Relaxed structures: Fm-3m LiBr(100) on P63/m Si3N4(10-10)

6 cells of LiBr(100) on 4 of Si3N4(10-10), with [011] along [1-210]; the film is strained by +0.6% and −1.3% in the plane and +0.4% along its normal. The learned potential PET-MAD placed the film on the substrate, for up to three pairs of terminations. DFT then relaxed up to 6 Å on each side of the interface, with the rest of the substrate held and the rest of the film rigid, and the same atoms of each slab alone.

The interface (42 Br, 42 Li, 96 N and 72 Si atoms), relaxed in r2SCAN+rVV10:
252
Lattice="0 7.5971 0 -11.6109 0 0 0 0 51.2" pbc="T T F"
N -9.431 3.792 6.847
N -6.529 3.792 6.847
N -3.626 3.792 6.847
N -0.723 3.792 6.847
N -9.435 6.566 6.965
N -6.533 6.566 6.965
N -3.63 6.566 6.965
N -0.727 6.566 6.965
Si -10.887 7.366 7.027
Si -7.984 7.366 7.027
Si -5.082 7.366 7.027
Si -2.179 7.366 7.027
N -10.886 1.39 7.149
N -7.983 1.39 7.149
N -5.08 1.39 7.149
N -2.178 1.39 7.149
Si -9.434 2.332 7.553
Si -6.531 2.332 7.553
Si -3.629 2.332 7.553
Si -0.726 2.332 7.553
Si -9.433 5.009 7.921
Si -6.53 5.009 7.921
Si -3.628 5.009 7.921
Si -0.725 5.009 7.921
N -10.885 5.274 8.876
N -7.982 5.274 8.876
N -5.079 5.274 8.876
N -2.177 5.274 8.876
N -9.434 2.349 9.31
N -6.531 2.349 9.31
N -3.628 2.349 9.31
N -0.725 2.349 9.31
Si -10.885 2.409 10.252
Si -7.982 2.409 10.252
Si -5.079 2.409 10.252
Si -2.177 2.409 10.252
Si -10.887 5.399 10.613
Si -7.984 5.399 10.613
Si -5.081 5.399 10.613
Si -2.179 5.399 10.613
N -9.436 6.233 11.055
N -6.533 6.233 11.055
N -3.63 6.233 11.055
N -0.728 6.233 11.055
N -10.886 1.015 11.271
N -7.983 1.015 11.271
N -5.08 1.015 11.271
N -2.177 1.015 11.271
N -10.886 3.803 11.277
N -7.983 3.803 11.277
N -5.08 3.803 11.277
N -2.177 3.803 11.277
Si -9.434 0.215 11.764
Si -6.531 0.215 11.764
Si -3.628 0.215 11.764
Si -0.726 0.215 11.764
Si -10.885 3.583 12.999
Si -7.982 3.583 12.999
Si -5.08 3.583 12.999
Si -2.177 3.583 12.999
N -9.434 0 13.478
N -6.531 0 13.478
N -3.628 0 13.478
N -0.726 0 13.478
N -9.434 2.776 13.499
N -6.531 2.776 13.499
N -3.628 2.776 13.499
N -0.726 2.776 13.499
N -10.885 5.169 13.7
N -7.982 5.169 13.7
N -5.08 5.169 13.7
N -2.177 5.169 13.7
Si -9.434 6.005 14.149
Si -6.531 6.005 14.149
Si -3.628 6.005 14.149
Si -0.726 6.005 14.149
Si -9.434 1.377 14.522
Si -6.531 1.377 14.522
Si -3.628 1.377 14.522
Si -0.726 1.377 14.522
N -10.885 1.406 15.47
N -7.982 1.406 15.47
N -5.08 1.406 15.47
N -2.177 1.406 15.47
N -9.434 6.191 15.872
N -6.531 6.191 15.872
N -3.628 6.191 15.872
N -0.726 6.191 15.872
Si -10.885 6.22 16.821
Si -7.982 6.22 16.821
Si -5.08 6.22 16.821
Si -2.177 6.22 16.821
Si -10.885 1.592 17.193
Si -7.982 1.592 17.193
Si -5.08 1.592 17.193
Si -2.177 1.592 17.193
N -9.434 2.428 17.643
N -6.531 2.428 17.643
N -3.628 2.428 17.643
N -0.726 2.428 17.643
N -10.885 4.821 17.844
N -7.982 4.821 17.844
N -5.08 4.821 17.844
N -2.177 4.821 17.844
N -10.885 0 17.864
N -7.982 0 17.864
N -5.08 0 17.864
N -2.177 0 17.864
Si -9.434 4.014 18.343
Si -6.531 4.014 18.343
Si -3.628 4.014 18.343
Si -0.726 4.014 18.343
Si -10.885 7.382 19.579
Si -7.982 7.382 19.579
Si -5.08 7.382 19.579
Si -2.177 7.382 19.579
N -9.436 3.814 20.059
N -6.531 3.814 20.06
N -3.626 3.806 20.074
N -0.726 3.814 20.062
N -9.436 6.586 20.109
N -6.533 6.582 20.084
N -3.626 6.578 20.086
N -0.724 6.58 20.099
N -10.892 1.381 20.245
N -7.981 1.382 20.239
N -5.076 1.38 20.236
N -2.178 1.379 20.241
Si -9.434 2.206 20.681
Si -6.521 2.208 20.696
Si -3.629 2.196 20.722
Si -0.737 2.209 20.698
Si -9.428 5.176 21.125
Si -6.522 5.189 21.118
Si -3.634 5.188 21.126
Si -0.735 5.18 21.126
N -10.889 5.2 22.093
N -7.975 5.224 22.079
N -2.181 5.227 22.095
N -5.08 5.253 22.077
N -9.435 2.347 22.399
N -6.509 2.347 22.407
N -3.628 2.273 22.446
N -0.751 2.374 22.417
Si -10.899 2.441 23.327
Si -7.958 2.46 23.336
Si -5.084 2.413 23.408
Si -2.189 2.397 23.402
Si -10.898 5.159 23.84
Si -7.937 5.166 23.84
Si -5.086 5.211 23.84
Si -2.202 5.201 23.847
Si -9.428 0.079 24.142
N -10.894 0.844 24.112
N -7.984 0.871 24.145
N -9.431 6.037 24.298
N -6.534 6.083 24.337
N -5.098 0.892 24.375
N -2.147 0.876 24.364
N -5.059 3.686 24.444
N -0.722 6.029 24.382
N -3.63 6.079 24.372
N -10.884 3.624 24.51
N -7.989 3.65 24.466
N -2.2 3.659 24.5
Si -0.688 0.082 24.736
Si -6.566 0.112 24.758
Si -3.632 0.116 24.796
Li -9.347 3.443 25.733
Li -3.752 3.631 25.818
Li -0.758 3.616 25.751
Br -7.11 0.336 27.018
Br -0.117 0.411 26.998
Br -3.607 0.347 27.12
Br -5.417 4.129 27.904
Br -1.671 4.254 27.961
Br -9.437 4.368 27.977
Li -7.318 5.611 28
Li -3.635 5.715 28.25
Li -11.397 5.797 28.212
Li -5.488 4.086 30.501
Li -9.343 4.135 30.619
Br -7.415 6.188 30.601
Br -11.292 2.31 30.712
Br -7.437 2.301 30.711
Br -3.551 2.286 30.735
Li -1.632 4.1 30.66
Br -11.313 6.218 30.683
Br -3.55 6.188 30.699
Li -9.339 0.511 30.877
Li -5.514 0.507 30.863
Li -1.624 0.53 30.881
Br -9.362 0.431 33.444
Br -5.492 0.431 33.444
Br -1.622 0.431 33.444
Li -11.298 2.33 33.444
Li -7.427 2.33 33.444
Li -3.557 2.33 33.444
Br -9.362 4.229 33.444
Br -5.492 4.229 33.444
Br -1.622 4.229 33.444
Li -11.298 6.129 33.444
Li -7.427 6.129 33.444
Li -3.557 6.129 33.444
Li -9.362 0.431 36.177
Li -5.492 0.431 36.177
Li -1.622 0.431 36.177
Br -11.298 2.33 36.177
Br -7.427 2.33 36.177
Br -3.557 2.33 36.177
Li -9.362 4.229 36.177
Li -5.492 4.229 36.177
Li -1.622 4.229 36.177
Br -11.298 6.129 36.177
Br -7.427 6.129 36.177
Br -3.557 6.129 36.177
Br -9.362 0.431 38.91
Br -5.492 0.431 38.91
Br -1.622 0.431 38.91
Li -11.298 2.33 38.91
Li -7.427 2.33 38.91
Li -3.557 2.33 38.91
Br -9.362 4.229 38.91
Br -5.492 4.229 38.91
Br -1.622 4.229 38.91
Li -11.298 6.129 38.91
Li -7.427 6.129 38.91
Li -3.557 6.129 38.91
Br -11.295 2.327 41.599
Br -7.425 2.327 41.599
Br -3.555 2.327 41.599
Br -11.295 6.126 41.599
Br -7.425 6.126 41.599
Br -3.555 6.126 41.599
Li -9.351 0.438 41.683
Li -5.48 0.438 41.683
Li -1.61 0.438 41.683
Li -9.351 4.237 41.683
Li -5.48 4.237 41.683
Li -1.61 4.237 41.683
Li -11.297 2.331 44.164
Li -7.427 2.331 44.164
Li -3.557 2.331 44.164
Li -11.297 6.13 44.164
Li -7.427 6.13 44.164
Li -3.557 6.13 44.164
Br -9.363 0.427 44.401
Br -5.492 0.427 44.401
Br -1.622 0.427 44.401
Br -9.363 4.226 44.401
Br -5.492 4.226 44.401
Br -1.622 4.226 44.401

The strained slab of Fm-3m LiBr(100) alone (42 Br and 42 Li atoms), relaxed in r2SCAN+rVV10:
84
Lattice="0 7.5971 0 -11.6109 0 0 0 0 30.24" pbc="T T F"
Br -9.365 0.431 6.897
Br -5.494 0.426 6.9
Br -1.627 0.423 6.9
Br -9.381 4.23 6.9
Br -5.507 4.225 6.9
Br -1.641 4.219 6.894
Li -11.323 2.338 7.144
Li -7.443 2.331 7.142
Li -3.571 2.337 7.141
Li -11.28 6.134 7.144
Li -7.43 6.133 7.145
Li -3.561 6.137 7.143
Li -9.371 0.436 9.606
Li -5.502 0.439 9.607
Li -1.629 0.431 9.604
Li -9.371 4.237 9.599
Li -5.498 4.233 9.601
Li -1.634 4.23 9.605
Br -11.305 2.329 9.702
Br -7.437 2.331 9.7
Br -3.567 2.328 9.704
Br -11.304 6.126 9.702
Br -7.436 6.127 9.703
Br -3.565 6.127 9.705
Br -9.372 0.431 12.39
Br -5.502 0.431 12.39
Br -1.631 0.431 12.39
Li -11.307 2.331 12.39
Li -7.437 2.331 12.39
Li -3.566 2.331 12.39
Br -9.372 4.23 12.39
Br -5.502 4.23 12.39
Br -1.631 4.23 12.39
Li -11.307 6.129 12.39
Li -7.437 6.129 12.39
Li -3.566 6.129 12.39
Li -9.372 0.431 15.123
Li -5.502 0.431 15.123
Li -1.631 0.431 15.123
Br -11.307 2.331 15.123
Br -7.437 2.331 15.123
Br -3.566 2.331 15.123
Li -9.372 4.23 15.123
Li -5.502 4.23 15.123
Li -1.631 4.23 15.123
Br -11.307 6.129 15.123
Br -7.437 6.129 15.123
Br -3.566 6.129 15.123
Br -9.372 0.431 17.856
Br -5.502 0.431 17.856
Br -1.631 0.431 17.856
Li -11.307 2.331 17.856
Li -7.437 2.331 17.856
Li -3.566 2.331 17.856
Br -9.372 4.23 17.856
Br -5.502 4.23 17.856
Br -1.631 4.23 17.856
Li -11.307 6.129 17.856
Li -7.437 6.129 17.856
Li -3.566 6.129 17.856
Br -11.305 2.328 20.545
Br -7.434 2.328 20.545
Br -3.564 2.328 20.545
Br -11.305 6.127 20.545
Br -7.434 6.127 20.545
Br -3.564 6.127 20.545
Li -9.36 0.439 20.629
Li -5.49 0.439 20.629
Li -1.619 0.439 20.629
Li -9.36 4.237 20.629
Li -5.49 4.237 20.629
Li -1.619 4.237 20.629
Li -11.307 2.332 23.11
Li -7.437 2.332 23.11
Li -3.566 2.332 23.11
Li -11.307 6.13 23.11
Li -7.437 6.13 23.11
Li -3.566 6.13 23.11
Br -9.372 0.428 23.347
Br -5.502 0.428 23.347
Br -1.632 0.428 23.347
Br -9.372 4.226 23.347
Br -5.502 4.226 23.347
Br -1.632 4.226 23.347
